Relaxed structures: In0.1875Ga0.8125Sb/In0.1875Al0.8125As0.6875Sb0.3125 on GaSb(001)

Each layer is strained to the substrate's lattice, and an alloy is one quasirandom cell.

A superlattice of the two layers (Al20As18Ga20In8Sb30), relaxed in r2SCAN:
96
Lattice="8.6394 0 0 0 8.6394 0 0 0 35.7959" pbc="T T T"
In 0.004 0.012 0.731
Ga 4.321 0.015 0.684
Ga 0.035 4.32 0.788
Ga 4.299 4.312 0.764
Sb 2.277 0.012 2.347
Sb 6.367 0.009 2.342
Sb 2.19 4.315 2.343
Sb 6.463 4.316 2.293
Ga 2.224 2.165 3.883
Ga 6.423 2.176 3.862
Ga 2.225 6.481 3.868
Ga 6.42 6.468 3.851
Sb 8.638 2.153 5.301
Sb 8.638 6.49 5.29
Sb 4.328 2.167 5.507
Sb 4.326 6.476 5.501
In 0 4.325 7.037
In 8.637 8.638 7.049
Ga 4.323 0 7.066
Ga 4.321 4.322 7.052
Sb 2.244 0 8.707
Sb 6.396 0 8.707
Sb 2.259 4.322 8.684
Sb 6.381 4.322 8.685
Ga 2.21 2.173 10.235
Ga 6.428 2.171 10.231
Ga 2.211 6.468 10.236
Ga 6.427 6.47 10.232
Sb 8.635 2.237 11.698
Sb 8.635 6.402 11.697
Sb 4.322 2.146 11.843
Sb 4.323 6.494 11.845
Ga 4.329 4.32 13.35
Ga 8.626 4.321 13.328
Ga 4.318 0 13.419
In -0.001 8.638 13.362
Sb 2.164 4.321 14.856
Sb 6.469 4.321 14.907
Sb 2.229 8.636 15.031
Sb 6.407 8.639 15.032
Ga 2.184 2.224 16.47
Ga 6.449 2.196 16.511
Ga 2.186 6.413 16.478
Ga 6.447 6.444 16.516
Sb 0.016 2.275 17.981
Sb 0.013 6.359 17.993
Sb 4.293 2.198 18.07
Sb 4.296 6.441 18.084
In 0.096 0.003 19.572
Al 4.205 0.006 19.589
Al 0.009 4.31 19.693
Al 4.308 4.312 19.685
As 2.178 4.311 21.041
As 6.46 4.303 21.027
As 2.25 0.006 21.109
Sb 6.394 0.014 21.098
Al 2.2 2.172 22.41
Al 6.453 6.356 22.444
Al 2.194 6.465 22.379
Al 6.446 2.283 22.504
As 0.017 6.382 23.649
As 0.034 2.256 23.699
As 4.308 6.464 23.766
As 4.287 2.168 23.852
Al 0.096 4.34 25.063
Al 4.218 4.358 25.111
In 8.626 8.619 25.12
Al 4.32 8.588 25.174
Sb 6.485 4.332 26.543
As 2.145 4.44 26.453
As 2.235 8.521 26.548
As 6.397 8.601 26.623
In 2.192 2.196 27.882
Al 2.092 6.444 27.948
Al 6.443 2.059 27.975
Al 6.553 6.549 28.069
As 0.039 6.393 29.407
Sb 8.583 2.237 29.501
Sb 4.282 6.481 29.517
Sb 4.368 2.159 29.617
Al 0.002 4.442 31.001
In 0.111 8.527 30.988
Al 4.327 4.355 31.112
Al 4.193 8.611 31.107
As 2.151 4.353 32.396
As 6.497 4.373 32.412
As 2.22 8.625 32.59
Sb 6.425 8.617 32.55
Al 2.163 2.227 33.788
Al 6.492 2.317 33.844
Al 2.184 6.429 33.832
Al 6.472 6.347 33.919
As 4.313 2.218 35.14
As 0.022 2.293 35.115
As 0.029 6.359 35.141
As 4.306 6.433 35.198
